Relaxed point defects in Mo4SeS7 (P63mc)

Each is one defect in a periodic cell, named by the atoms that it adds and removes. Nearby atoms may have rearranged, and its site needn't be the most stable one. Unless it was free, the lattice is the bulk crystal's, which may come from another functional.

One interstitial S atom (Mo24S43Se6, charge -2), relaxed in r2SCAN+rVV10:
73
Lattice="9.5646 5.5221 0 0 11.0443 0 0 0 12.5558" pbc="T T T"
S 1.603 0.929 1.442
S 7.965 6.45 1.446
S 0 9.198 1.444
S 0 3.704 1.503
S 3.194 3.709 1.474
S 6.362 3.676 1.505
S 1.608 6.43 1.476
S 4.761 6.438 1.474
S 3.208 9.196 1.498
S 6.372 9.229 1.474
S 4.806 11.964 1.475
S 7.953 11.952 1.475
Mo 0.003 1.828 2.998
Mo 3.208 1.855 2.984
Mo 1.61 4.606 3.044
Mo 4.774 4.618 3.042
Mo 7.988 4.613 3.001
Mo 0 7.346 2.986
Mo 3.182 7.351 3.041
Mo 6.359 7.376 2.981
Mo 1.584 10.134 2.991
Mo 4.793 10.141 3.041
Mo 7.956 10.128 3.042
Mo 6.385 12.875 3.044
S 7.968 6.45 4.544
S 0.009 9.204 4.537
S 1.606 11.967 4.53
S 3.195 3.673 4.586
S 1.582 6.449 4.587
S 4.793 6.455 4.586
S 6.374 9.194 4.586
S 4.774 11.978 4.586
S 7.984 11.969 4.588
Se 3.169 9.219 4.746
Se 0.002 3.659 4.751
Se 6.4 3.698 4.752
S 9.56 5.526 6.269
S 1.584 4.594 7.967
S 4.792 4.587 7.968
S 7.959 4.597 8.024
S 6.394 7.347 8.007
S 0 7.378 8.002
S 3.192 7.369 7.968
S 9.557 7.361 8.018
S 1.598 10.115 8.008
S 4.775 10.11 7.968
S 7.983 10.115 7.967
S 3.171 12.869 8
S 6.374 12.89 7.968
Mo 3.182 3.692 9.518
Mo 1.612 6.434 9.519
Mo 4.772 6.423 9.521
Mo 6.384 9.215 9.521
Mo 4.795 11.946 9.519
Mo 7.955 11.957 9.519
Mo 0.002 3.695 9.571
Mo 7.985 6.428 9.569
Mo 3.204 9.189 9.571
Mo 1.575 11.95 9.558
Mo 6.359 14.709 9.572
Mo 9.563 14.741 9.56
S 0.002 1.847 11.115
S 1.61 4.61 11.084
S 4.763 4.6 11.084
S 3.192 7.341 11.083
S 1.603 10.114 11.11
S 4.8 10.125 11.083
S 7.959 10.133 11.083
S 6.372 12.859 11.085
S 7.96 15.633 11.116
Se 0.003 7.339 11.234
Se 6.358 7.369 11.24
Se 3.205 12.888 11.233

One interstitial S atom (Mo24S43Se6, charge -1, atomic moments summing to 0.8 μB), relaxed in r2SCAN+rVV10:
73
Lattice="9.5646 5.5221 0 0 11.0443 0 0 0 12.5558" pbc="T T T"
S 1.595 1.077 1.451
S 6.357 3.821 1.519
S 3.181 3.859 1.476
S 1.582 6.589 1.51
S 4.74 6.585 1.484
S 7.954 6.599 1.452
S 3.191 9.343 1.517
S 6.367 9.381 1.476
S 9.557 9.379 1.511
S 4.807 12.109 1.486
S 7.963 12.109 1.508
S 9.556 14.868 1.488
Mo 3.205 2.011 2.99
Mo 4.763 4.763 3.048
Mo 7.965 4.778 3.02
Mo 6.341 7.532 2.987
Mo 9.557 7.509 3.001
Mo 1.584 10.299 3.017
Mo 4.785 10.285 3.049
Mo 9.554 13.029 3.043
Mo 1.6 4.755 3.057
Mo 3.17 7.499 3.061
Mo 7.949 10.277 3.055
Mo 6.379 13.022 3.062
S 1.62 1.111 4.522
S 7.924 6.637 4.522
S 3.189 3.822 4.592
S 1.581 6.59 4.616
S 4.783 6.601 4.592
S 6.361 9.342 4.592
S 4.766 12.126 4.593
S 7.966 12.11 4.617
S 9.557 14.947 4.591
Se 6.381 3.847 4.765
Se 9.557 9.331 4.761
Se 3.168 9.37 4.763
S -0.001 0 6.274
S 1.602 4.455 7.938
S 7.985 9.975 7.939
S 0.01 1.617 7.959
S 4.801 4.44 7.963
S 0.009 7.232 7.991
S 3.204 7.222 7.961
S 6.396 7.197 7.988
S 1.639 9.927 8.032
S 4.784 9.964 7.963
S 3.188 12.72 7.986
S 6.379 12.742 7.96
S 7.949 15.452 8.033
Mo 0.013 3.534 9.512
Mo 3.187 3.546 9.501
Mo 1.618 6.287 9.506
Mo 4.78 6.279 9.512
Mo 7.983 6.263 9.541
Mo 6.395 9.068 9.502
Mo 1.601 11.784 9.539
Mo 4.804 11.801 9.512
Mo 7.966 11.809 9.505
Mo 3.224 9.032 9.568
Mo 0.009 9.06 9.563
Mo 6.362 14.553 9.566
S 7.988 9.973 11.049
S 0.01 1.694 11.064
S 1.597 4.453 11.052
S 4.764 4.455 11.073
S 3.198 7.183 11.078
S 1.618 9.965 11.108
S 4.82 9.979 11.075
S 6.384 12.705 11.078
S 7.965 15.488 11.109
Se 0.009 7.188 11.229
Se 6.374 7.226 11.22
Se 3.209 12.747 11.219

One interstitial Se atom (Mo24S42Se7, charge -2), relaxed in r2SCAN+rVV10:
73
Lattice="9.5646 5.5221 0 0 11.0443 0 0 0 12.5558" pbc="T T T"
S 1.609 0.933 1.403
S 3.194 3.713 1.448
S 4.753 6.436 1.448
S 7.956 6.453 1.407
S 6.369 9.234 1.448
S 7.948 11.947 1.449
S 4.809 11.963 1.449
S 9.563 14.711 1.404
S 6.353 3.672 1.474
S 1.609 6.424 1.45
S 3.214 9.191 1.467
S 9.563 9.233 1.472
Mo 6.349 7.38 2.947
Mo 1.586 10.132 2.943
Mo 0.002 1.831 2.951
Mo 3.213 1.859 2.951
Mo 1.61 4.603 3.02
Mo 4.774 4.619 3.018
Mo 7.984 4.61 2.954
Mo 3.178 7.35 3.016
Mo 4.791 10.143 3.016
Mo 7.953 10.126 3.018
Mo 6.386 12.874 3.02
Mo 9.563 12.859 2.952
S 7.956 6.456 4.485
S 0.008 9.194 4.478
S 1.611 11.97 4.473
S 3.197 3.672 4.562
S 1.579 6.445 4.563
S 4.789 6.457 4.561
S 6.37 9.193 4.561
S 4.775 11.98 4.562
S 7.984 11.966 4.563
Se 0 3.647 4.724
Se 6.408 3.702 4.725
Se 3.159 9.223 4.718
Se 9.561 5.524 6.272
S 1.583 4.597 7.991
S 4.792 4.585 7.992
S 6.404 7.344 8.037
S 0.002 7.389 8.03
S 3.196 7.371 7.994
S 4.777 10.108 7.994
S 7.987 10.118 7.991
S 3.164 12.865 8.03
S 6.372 12.892 7.992
S 7.953 4.594 8.081
S 9.558 7.373 8.076
S 1.61 10.109 8.066
Mo 3.181 3.693 9.541
Mo 1.615 6.436 9.543
Mo 4.773 6.421 9.545
Mo 6.388 9.217 9.545
Mo 4.796 11.945 9.542
Mo 7.954 11.96 9.542
Mo 0.003 3.705 9.605
Mo 7.984 6.43 9.617
Mo -0.001 9.216 9.607
Mo 3.214 9.186 9.607
Mo 1.579 11.952 9.605
Mo 6.353 14.706 9.605
S 1.615 4.615 11.111
S 4.759 4.601 11.11
S 3.195 7.335 11.111
S 4.808 10.127 11.111
S 7.958 10.138 11.109
S 6.372 12.855 11.111
S 0.003 1.857 11.156
S 1.612 10.111 11.151
S 7.954 15.63 11.157
Se 0.004 7.33 11.262
Se 6.352 7.374 11.268
Se 3.215 12.893 11.261

One interstitial Se atom (Mo24S42Se7, charge -1, atomic moments summing to 0.8 μB), relaxed in r2SCAN+rVV10:
73
Lattice="9.5646 5.5221 0 0 11.0443 0 0 0 12.5558" pbc="T T T"
S 1.558 0.979 1.418
S 4.694 6.483 1.448
S 7.905 6.501 1.412
S 6.32 9.289 1.447
S 9.514 14.761 1.441
S 6.307 3.716 1.48
S 3.143 3.757 1.451
S 1.55 6.478 1.472
S 3.154 9.242 1.484
S 9.517 9.282 1.477
S 4.763 12.01 1.458
S 7.914 12.001 1.465
Mo 6.288 7.435 2.946
Mo 3.165 1.911 2.961
Mo 1.56 4.651 3.029
Mo 4.722 4.665 3.019
Mo 7.916 4.67 2.97
Mo 3.126 7.399 3.028
Mo 9.509 7.409 2.959
Mo 1.539 10.191 2.976
Mo 4.74 10.189 3.022
Mo 7.906 10.176 3.024
Mo 6.339 12.921 3.028
Mo 9.51 12.912 2.994
S 1.559 1 4.486
S 7.866 6.534 4.465
S 9.504 14.796 4.514
S 3.149 3.723 4.568
S 1.534 6.487 4.581
S 4.738 6.504 4.561
S 6.317 9.242 4.561
S 4.728 12.028 4.568
S 7.926 12.007 4.582
Se 6.343 3.748 4.731
Se 9.512 9.226 4.73
Se 3.117 9.27 4.734
Se 0.002 11.042 6.276
S 0.064 1.768 8.037
S 4.839 4.537 7.986
S 1.641 4.558 7.972
S 0.053 7.337 8.024
S 3.248 7.323 7.994
S 6.445 7.297 8.018
S 4.828 10.061 7.993
S 8.033 10.078 7.974
S 3.225 12.818 8.021
S 6.418 12.84 7.985
S 1.701 10.03 8.091
S 8.008 15.561 8.067
Mo 3.227 3.647 9.533
Mo 1.661 6.387 9.537
Mo 4.823 6.374 9.538
Mo 6.44 9.169 9.533
Mo 4.846 11.9 9.541
Mo 8.004 11.912 9.533
Mo 0.057 3.652 9.562
Mo 8.03 6.371 9.581
Mo 3.277 9.13 9.611
Mo 0.058 9.16 9.603
Mo 1.647 11.892 9.591
Mo 6.402 14.654 9.594
S 0.05 1.805 11.115
S 1.648 4.562 11.093
S 4.807 4.553 11.101
S 3.244 7.278 11.111
S 4.87 10.082 11.111
S 8.02 10.083 11.088
S 6.422 12.811 11.106
S 8.004 15.587 11.14
Se 6.41 7.324 11.249
S 1.666 10.061 11.151
Se 0.048 7.284 11.259
Se 3.258 12.851 11.255

One interstitial Mo atom (Mo25S42Se6, charge +4), loosely relaxed in r2SCAN+rVV10:
73
Lattice="9.5646 5.5221 0 0 11.0443 0 0 0 12.5558" pbc="T T T"
S 1.6 0.971 1.571
S 3.209 3.731 1.576
S 1.586 6.514 1.573
S 4.772 6.502 1.584
S 7.942 6.486 1.599
S 3.168 9.276 1.607
S 6.355 9.265 1.569
S 9.554 9.305 1.552
S 4.782 12.048 1.589
S 7.962 12.045 1.587
S 9.548 14.794 1.631
S 6.409 3.768 1.663
Mo 3.189 1.909 3.143
Mo 1.605 4.666 3.111
Mo 3.179 7.413 3.136
Mo 9.56 7.463 3.063
Mo 4.781 10.205 3.132
Mo 7.948 10.197 3.12
Mo 4.764 4.677 3.154
Mo 8.001 4.687 3.236
Mo -0.001 7.393 3.158
Mo 6.335 7.446 3.151
Mo 1.589 10.191 3.156
Mo 6.371 12.939 3.159
S 1.528 1.024 4.683
S 3.174 3.75 4.682
S 1.612 6.465 4.682
S 4.756 6.512 4.7
S 7.996 6.638 4.664
S 0.058 9.176 4.734
S 6.358 9.297 4.679
S 4.773 12.026 4.693
S 7.955 11.996 4.696
Se 0.002 3.767 4.823
Se 6.334 3.733 4.887
Se 3.208 9.26 4.858
Mo 9.361 5.493 6.188
S 0.075 1.8 7.756
S 4.767 4.533 7.786
S 1.62 4.571 7.799
S 0.015 7.292 7.846
S 3.195 7.298 7.795
S 6.365 7.304 7.803
S 1.543 10.051 7.794
S 4.797 10.065 7.79
S 7.976 10.087 7.788
S 3.211 12.82 7.822
S 6.372 12.8 7.8
S 8.011 15.469 7.808
Mo 0.015 3.641 9.324
Mo 4.778 6.367 9.337
Mo 8.002 6.362 9.282
Mo 3.211 9.139 9.335
Mo 6.391 9.151 9.331
Mo 6.358 14.654 9.335
Mo 3.192 3.631 9.352
Mo 1.62 6.379 9.365
Mo 0.015 9.116 9.413
Mo 1.612 11.897 9.36
Mo 4.803 11.886 9.356
Mo 7.967 11.895 9.361
S -0.001 1.779 10.863
S 1.593 4.532 10.904
S 4.787 4.542 10.901
S 3.214 7.312 10.9
S 4.798 10.045 10.896
S 7.983 10.049 10.894
S 1.625 10.061 10.915
S 6.377 12.831 10.909
S 7.958 15.596 10.889
Se 6.415 7.283 11.029
Se 0.007 7.27 11.106
Se 3.198 12.823 11.076

One interstitial Mo atom (Mo25S42Se6, charge +3, atomic moments summing to 2.7 μB), relaxed in r2SCAN+rVV10:
73
Lattice="9.5646 5.5221 0 0 11.0443 0 0 0 12.5558" pbc="T T T"
S 1.608 0.941 1.528
S 3.195 3.694 1.534
S 6.364 3.687 1.546
S 1.588 6.444 1.532
S 4.773 6.459 1.533
S 7.949 6.464 1.527
S 3.194 9.21 1.545
S 6.365 9.217 1.533
S 9.562 9.224 1.546
S 4.784 11.983 1.533
S 7.969 11.966 1.533
S 9.562 14.717 1.526
Mo 3.21 1.867 3.095
Mo 1.608 4.612 3.09
Mo 4.771 4.626 3.091
Mo 7.964 4.611 3.058
Mo 3.178 7.36 3.089
Mo 6.346 7.389 3.093
Mo 9.561 7.378 3.059
Mo 1.595 10.132 3.059
Mo 4.788 10.148 3.09
Mo 7.952 10.135 3.09
Mo 6.382 12.882 3.09
Mo 9.56 12.865 3.092
S 1.591 0.931 4.611
S 3.2 3.705 4.644
S 1.596 6.436 4.641
S 4.763 6.459 4.642
S 7.968 6.453 4.614
S 6.361 9.226 4.642
S 4.797 11.98 4.642
S 7.964 11.957 4.643
S 9.561 14.733 4.607
Se 6.37 3.689 4.801
Se 3.191 9.211 4.799
Se 9.563 9.22 4.801
Mo 0.003 11.043 6.248
S 1.6 4.612 7.839
S 4.766 4.586 7.839
S 3.206 7.339 7.839
S 4.805 10.106 7.839
S 7.969 10.132 7.84
S 6.363 12.86 7.838
S 0.002 1.836 7.873
S 0.002 7.356 7.874
S 6.38 7.351 7.877
S 1.599 10.112 7.867
S 3.187 12.873 7.874
S 7.972 15.636 7.87
Mo 0.004 3.704 9.392
Mo 3.182 3.685 9.397
Mo 1.613 6.432 9.396
Mo 4.777 6.418 9.398
Mo 7.971 6.434 9.432
Mo 0.003 9.191 9.43
Mo 3.22 9.177 9.39
Mo 6.387 9.207 9.398
Mo 4.792 11.94 9.396
Mo 1.598 11.955 9.431
Mo 7.956 11.955 9.397
Mo 6.353 14.698 9.389
S 4.781 4.582 10.95
S 6.368 12.875 10.95
S 0.002 1.854 10.959
S 1.593 4.601 10.951
S 3.199 7.352 10.951
S 1.618 10.101 10.958
S 4.79 10.107 10.951
S 7.977 10.122 10.951
S 7.952 15.624 10.958
Se 0.002 7.343 11.122
Se 6.37 7.357 11.124
Se 3.199 12.88 11.122

Se in place of one Mo atom (Mo23S42Se7, charge -2), loosely relaxed in r2SCAN+rVV10:
72
Lattice="9.5646 5.5221 0 0 11.0443 0 0 0 12.5558" pbc="T T T"
S 0.174 3.619 1.492
S 6.243 9.18 1.542
S 3.232 3.665 1.561
S 6.376 3.711 1.599
S 1.556 6.438 1.591
S 4.745 6.44 1.572
S 7.961 6.471 1.578
S 3.133 9.185 1.579
S 1.611 11.939 1.577
S 4.792 11.967 1.585
S 7.958 12.039 1.565
S 9.538 14.751 1.565
Mo 0.049 1.81 3.13
Mo 1.691 4.594 3.126
Mo 4.768 4.614 3.132
Mo 7.971 4.632 3.131
Mo 3.156 7.348 3.13
Mo 6.314 7.34 3.129
Se 8.043 9.598 3.113
Mo 1.559 10.119 3.131
Mo 4.685 10.128 3.129
Mo 3.204 12.877 3.129
Mo 6.365 12.915 3.127
Mo 9.547 12.931 3.126
S 3.226 3.663 4.698
S 1.551 6.435 4.66
S 4.747 6.44 4.687
S 7.962 6.474 4.679
S 6.261 9.182 4.71
S 1.612 11.942 4.682
S 4.797 11.968 4.669
S 7.964 12.042 4.691
S 9.54 14.746 4.691
Se 6.38 3.701 4.845
Se 0.156 3.625 4.94
Se 3.141 9.183 4.866
S 0.001 1.836 7.872
S 1.598 4.603 7.875
S 4.786 4.599 7.873
S 0.002 7.357 7.9
S 3.191 7.358 7.872
S 6.382 7.359 7.899
S 1.595 10.119 7.874
S 4.788 10.122 7.87
S 7.974 10.123 7.872
S 3.189 12.884 7.896
S 6.382 12.879 7.869
S 7.976 15.64 7.874
Mo 0.004 3.678 9.427
Mo 3.19 3.693 9.431
Mo 1.61 6.436 9.434
Mo 4.774 6.434 9.429
Mo 7.987 6.43 9.43
Mo 0.003 9.21 9.432
Mo 3.194 9.2 9.425
Mo 6.381 9.215 9.429
Mo 1.585 11.955 9.43
Mo 4.799 11.955 9.426
Mo 7.962 11.955 9.432
Mo 6.38 14.718 9.427
S 0.003 1.838 10.98
S 1.597 4.6 10.981
S 4.787 4.598 10.978
S 3.194 7.364 10.984
S 1.601 10.119 10.98
S 4.786 10.122 10.979
S 7.976 10.119 10.983
S 6.379 12.879 10.983
S 7.971 15.641 10.982
Se 6.381 7.359 11.145
Se 3.192 12.881 11.148
Se 0 7.358 11.156

Se in place of one Mo atom (Mo23S42Se7, charge -1, atomic moments summing to 0.8 μB), loosely relaxed in r2SCAN+rVV10:
72
Lattice="9.5646 5.5221 0 0 11.0443 0 0 0 12.5558" pbc="T T T"
S 0.167 3.63 1.522
S 6.228 9.168 1.534
S 3.242 3.663 1.567
S 6.379 3.722 1.597
S 1.554 6.435 1.592
S 4.742 6.439 1.573
S 7.963 6.469 1.576
S 3.13 9.184 1.585
S 1.617 11.946 1.574
S 4.803 11.962 1.587
S 7.962 12.048 1.585
S 9.545 14.764 1.567
Mo 0.05 1.804 3.131
Mo 1.694 4.59 3.13
Mo 4.775 4.618 3.134
Mo 7.974 4.636 3.132
Mo 3.152 7.346 3.133
Mo 6.312 7.335 3.129
Se 8.008 9.556 3.124
Mo 1.562 10.133 3.133
Mo 4.691 10.118 3.13
Mo 3.211 12.875 3.13
Mo 6.385 12.927 3.128
Mo 9.536 12.94 3.126
S 3.239 3.66 4.695
S 1.549 6.435 4.664
S 4.745 6.44 4.689
S 7.963 6.471 4.684
S 6.241 9.169 4.722
S 1.618 11.948 4.687
S 4.806 11.963 4.668
S 7.968 12.047 4.669
S 9.546 14.758 4.692
Se 6.382 3.713 4.85
Se 0.15 3.636 4.917
Se 3.136 9.183 4.864
S 0.002 1.835 7.873
S 1.597 4.601 7.874
S 4.786 4.598 7.872
S 0.002 7.359 7.899
S 3.19 7.357 7.872
S 6.38 7.359 7.898
S 1.595 10.119 7.872
S 4.787 10.12 7.87
S 7.973 10.122 7.872
S 3.192 12.881 7.896
S 6.382 12.88 7.869
S 7.976 15.641 7.873
Mo 0.003 3.678 9.426
Mo 3.191 3.691 9.428
Mo 1.607 6.434 9.431
Mo 4.773 6.432 9.428
Mo 7.985 6.43 9.428
Mo 0.002 9.211 9.43
Mo 3.193 9.199 9.424
Mo 6.38 9.214 9.428
Mo 1.586 11.954 9.428
Mo 4.799 11.955 9.426
Mo 7.962 11.955 9.43
Mo 6.38 14.72 9.425
S 0.002 1.837 10.978
S 1.597 4.598 10.979
S 4.786 4.597 10.977
S 3.19 7.362 10.98
S 1.6 10.119 10.978
S 4.784 10.121 10.977
S 7.975 10.12 10.98
S 6.379 12.882 10.98
S 7.971 15.641 10.98
Se 6.38 7.358 11.141
Se 3.193 12.88 11.142
Se 0 7.359 11.151

Mo in place of one S atom (Mo25S41Se6, charge +2), loosely relaxed in r2SCAN+rVV10:
72
Lattice="9.5646 5.5221 0 0 11.0443 0 0 0 12.5558" pbc="T T T"
S 3.17 3.688 1.65
S 6.351 3.749 1.636
S 4.789 11.993 1.598
S 8.006 11.958 1.607
S 1.631 0.949 1.681
S 0.007 3.669 1.684
S 1.579 6.48 1.67
S 4.765 6.492 1.658
S 7.962 6.452 1.681
S 6.35 9.221 1.651
S 3.195 9.256 1.704
S 9.557 14.756 1.67
Mo 6.367 12.887 3.081
Mo 0.013 1.835 3.227
Mo 1.59 4.624 3.214
Mo 4.724 4.638 3.189
Mo 7.96 4.598 3.223
Mo 3.182 7.395 3.22
Mo 6.351 7.392 3.227
Mo 7.942 10.135 3.176
Mo 1.581 10.163 3.232
Mo 4.822 10.229 3.21
Mo 3.273 12.901 3.216
Mo 9.53 12.919 3.218
S 3.194 3.678 4.763
S 7.959 6.445 4.756
S 1.574 6.476 4.755
S 4.76 6.471 4.759
S 6.356 9.309 4.779
S 7.847 11.917 4.778
S 1.662 11.991 4.766
S 9.547 14.744 4.768
Se 6.232 3.629 4.946
Se 9.552 9.214 4.909
Se 3.217 9.287 4.915
Mo 5.518 12.246 5.385
S 1.588 4.58 7.816
S 4.765 4.595 7.806
S 3.174 7.342 7.813
S 6.369 7.344 7.841
S 9.555 7.334 7.814
S 1.576 10.096 7.808
S 4.78 10.115 7.8
S 7.979 10.086 7.815
S 6.344 12.812 7.78
S 3.194 12.857 7.82
S 9.56 12.857 7.837
S 7.962 15.627 7.804
Mo 6.361 14.704 9.334
Mo -0.001 3.651 9.366
Mo 3.186 3.671 9.358
Mo 1.599 6.413 9.367
Mo 4.76 6.419 9.364
Mo 7.972 6.41 9.364
Mo 3.174 9.184 9.355
Mo 6.374 9.199 9.363
Mo 1.576 11.93 9.357
Mo 4.776 11.925 9.376
Mo 7.957 11.92 9.355
Mo 9.549 14.713 9.36
S 1.591 4.578 10.917
S 4.781 4.576 10.905
S 3.177 7.348 10.916
S 9.558 7.331 10.916
S 1.582 10.099 10.911
S 4.768 10.095 10.917
S 7.967 10.099 10.918
S 6.369 12.864 10.893
S 7.946 15.617 10.905
Se 6.367 7.342 11.082
Se 3.174 12.864 11.08
Se 9.552 12.861 11.079

Mo in place of one S atom (Mo25S41Se6, charge -2, atomic moments summing to 1.7 μB), loosely relaxed in r2SCAN+rVV10:
72
Lattice="9.5646 5.5221 0 0 11.0443 0 0 0 12.5558" pbc="T T T"
Mo 4.725 11.119 0.827
S 1.586 0.92 1.532
S 3.181 3.632 1.522
S 1.583 6.468 1.532
S 4.745 6.479 1.514
S 7.914 6.469 1.54
S 6.307 9.409 1.515
S 7.894 11.963 1.515
S 6.313 14.674 1.544
S 9.526 14.743 1.538
S 9.535 9.216 1.569
S 3.184 9.395 1.565
Mo 1.588 4.605 3.075
Mo 4.732 4.61 3.056
Mo 7.928 4.606 3.077
Mo 3.178 7.386 3.091
Mo 6.312 7.4 3.089
Mo 9.527 7.365 3.091
Mo 1.517 10.163 3.116
Mo 7.951 10.17 3.109
Mo 3.176 12.833 3.075
Mo 6.311 12.812 3.071
Mo 9.521 12.9 3.079
Mo 4.752 10.125 3.226
S 1.561 0.943 4.644
S 3.172 3.668 4.61
S 4.75 6.443 4.626
S 7.915 6.449 4.623
S 1.572 6.452 4.615
S 7.932 11.99 4.638
S 9.493 14.724 4.642
S 6.395 9.198 4.697
S 4.743 11.972 4.663
Se 6.321 3.665 4.77
Se 9.561 9.213 4.807
Se 3.096 9.192 4.872
S 0.051 1.841 7.928
S 1.641 4.604 7.921
S 4.812 4.61 7.93
S 0.043 7.366 7.945
S 3.228 7.373 7.926
S 6.417 7.37 7.948
S 1.629 10.137 7.93
S 4.815 10.132 7.935
S 8.01 10.124 7.915
S 3.216 12.895 7.947
S 6.423 12.907 7.898
S 8.005 15.654 7.922
Mo 0.046 3.689 9.476
Mo 3.22 3.691 9.484
Mo 1.649 6.436 9.479
Mo 4.812 6.449 9.481
Mo 8.022 6.443 9.479
Mo 0.036 9.222 9.477
Mo 3.209 9.211 9.488
Mo 6.423 9.226 9.483
Mo 1.635 11.955 9.501
Mo 4.847 12 9.453
Mo 7.988 11.961 9.468
Mo 6.411 14.725 9.476
S 0.038 1.852 11.034
S 1.63 4.602 11.036
S 4.814 4.609 11.033
S 3.223 7.37 11.033
S 1.622 10.122 11.043
S 8.015 10.13 11.026
S 4.826 10.187 11.042
S 6.407 12.878 11.044
S 8.004 15.648 11.026
Se 0.031 7.359 11.186
Se 6.42 7.376 11.196
Se 3.276 12.83 11.3

Mo in place of one S atom (Mo25S41Se6, charge -4), loosely relaxed in r2SCAN+rVV10:
72
Lattice="9.5646 5.5221 0 0 11.0443 0 0 0 12.5558" pbc="T T T"
Mo 4.87 11.912 0.224
S 0.026 3.665 1.531
S 3.205 3.703 1.477
S 6.341 3.693 1.49
S 1.59 6.439 1.506
S 7.969 6.447 1.506
S 4.771 6.478 1.497
S 3.16 9.227 1.49
S 6.404 9.231 1.461
S 1.584 11.937 1.475
S 7.959 11.925 1.46
S 9.527 14.714 1.495
Mo 4.793 10.156 2.941
Mo 3.204 12.874 2.949
Mo 6.353 12.857 2.941
Mo 4.762 4.628 3.035
Mo 1.56 10.126 3.034
Mo 7.971 10.122 3.038
Mo 0.003 1.82 3.067
Mo 1.611 4.607 3.068
Mo 7.968 4.61 3.059
Mo 3.178 7.36 3.06
Mo 6.37 7.377 3.055
Mo 9.549 12.881 3.053
S 4.779 11.965 4.45
S 3.205 3.64 4.567
S 1.584 6.447 4.61
S 4.779 6.449 4.603
S 7.959 6.448 4.61
S 6.347 9.239 4.562
S 1.637 11.968 4.566
S 7.925 11.97 4.561
S 9.557 14.723 4.602
Se 3.208 9.242 4.728
Se 6.354 14.688 4.728
Se 9.563 9.203 4.777
S 0.029 1.829 7.925
S 1.619 4.585 7.925
S 4.798 4.606 7.939
S 3.202 7.396 7.949
S 1.6 10.111 7.938
S 7.981 10.119 7.941
S 7.95 15.619 7.95
S 6.371 7.393 7.971
S 9.535 12.877 7.973
S 4.785 10.205 8.069
S 3.267 12.841 8.086
S 6.308 12.844 8.069
Mo 0.02 3.672 9.485
Mo 3.23 3.715 9.499
Mo 6.328 3.69 9.525
Mo 1.61 6.431 9.47
Mo 4.776 6.435 9.502
Mo 7.99 6.437 9.47
Mo 0.006 9.216 9.502
Mo 3.158 9.243 9.524
Mo 6.418 9.252 9.518
Mo 1.588 11.913 9.5
Mo 7.948 11.906 9.519
Mo 4.792 11.958 9.734
S 0.001 1.832 11.031
S 1.602 4.608 11.031
S 7.972 4.611 11.034
S 3.181 7.359 11.034
S 4.774 4.618 11.083
S 1.579 10.126 11.083
S 8.011 10.101 11.08
Se 0.013 7.353 11.195
Se 6.394 7.357 11.195
S 4.785 10.078 11.318
S 6.415 12.906 11.316
Se 3.086 1.903 11.497

Mo in place of one S atom (Mo25S41Se6, charge +1, atomic moments summing to 0.9 μB), loosely relaxed in r2SCAN+rVV10:
72
Lattice="9.5646 5.5221 0 0 11.0443 0 0 0 12.5558" pbc="T T T"
S 3.174 3.696 1.645
S 6.353 3.755 1.612
S 4.762 6.492 1.645
S 6.358 9.224 1.644
S 4.789 11.994 1.603
S 8 11.957 1.592
S 1.632 0.952 1.672
S 0.007 3.68 1.67
S 1.579 6.489 1.661
S 7.972 6.453 1.661
S 0.003 9.234 1.653
S 3.204 9.261 1.695
Mo 6.38 12.903 3.068
Mo 0.015 1.841 3.213
Mo 1.593 4.631 3.203
Mo 4.73 4.644 3.182
Mo 3.184 7.398 3.211
Mo 6.362 7.385 3.207
Mo 7.943 10.126 3.178
Mo 1.589 10.166 3.221
Mo 4.83 10.23 3.215
Mo 3.272 12.906 3.215
Mo 9.528 12.925 3.204
Mo 7.97 15.644 3.198
S 7.966 6.441 4.747
S 1.571 6.482 4.747
S 4.765 6.471 4.749
S 3.194 3.692 4.758
S 6.367 9.263 4.765
S 7.836 11.935 4.762
S 1.658 11.994 4.762
S 9.554 14.75 4.758
Se 6.268 3.653 4.926
Se 9.556 9.218 4.903
Se 3.22 9.29 4.916
Mo 5.431 12.252 5.367
S 1.588 4.578 7.823
S 4.763 4.59 7.814
S 3.174 7.338 7.822
S 6.368 7.339 7.85
S 9.555 7.333 7.823
S 1.578 10.094 7.819
S 4.781 10.111 7.811
S 7.971 10.084 7.82
S 6.323 12.815 7.788
S 3.195 12.852 7.831
S 9.557 12.855 7.844
S 7.961 15.623 7.813
Mo 6.357 14.699 9.347
Mo 3.184 3.668 9.37
Mo 1.596 6.41 9.377
Mo 4.76 6.414 9.375
Mo 7.972 6.407 9.374
Mo 3.176 9.179 9.368
Mo 6.372 9.193 9.376
Mo 9.561 9.173 9.375
Mo 1.575 11.928 9.369
Mo 4.772 11.922 9.393
Mo 7.949 11.918 9.361
Mo 9.549 14.71 9.37
S 1.589 4.575 10.928
S 4.78 4.572 10.918
S 3.176 7.342 10.927
S 9.557 7.33 10.927
S 1.581 10.095 10.923
S 4.769 10.089 10.932
S 7.966 10.097 10.927
S 6.368 12.861 10.908
S 7.948 15.613 10.916
Se 6.369 7.337 11.094
Se 3.171 12.862 11.095
Se 9.549 12.856 11.085
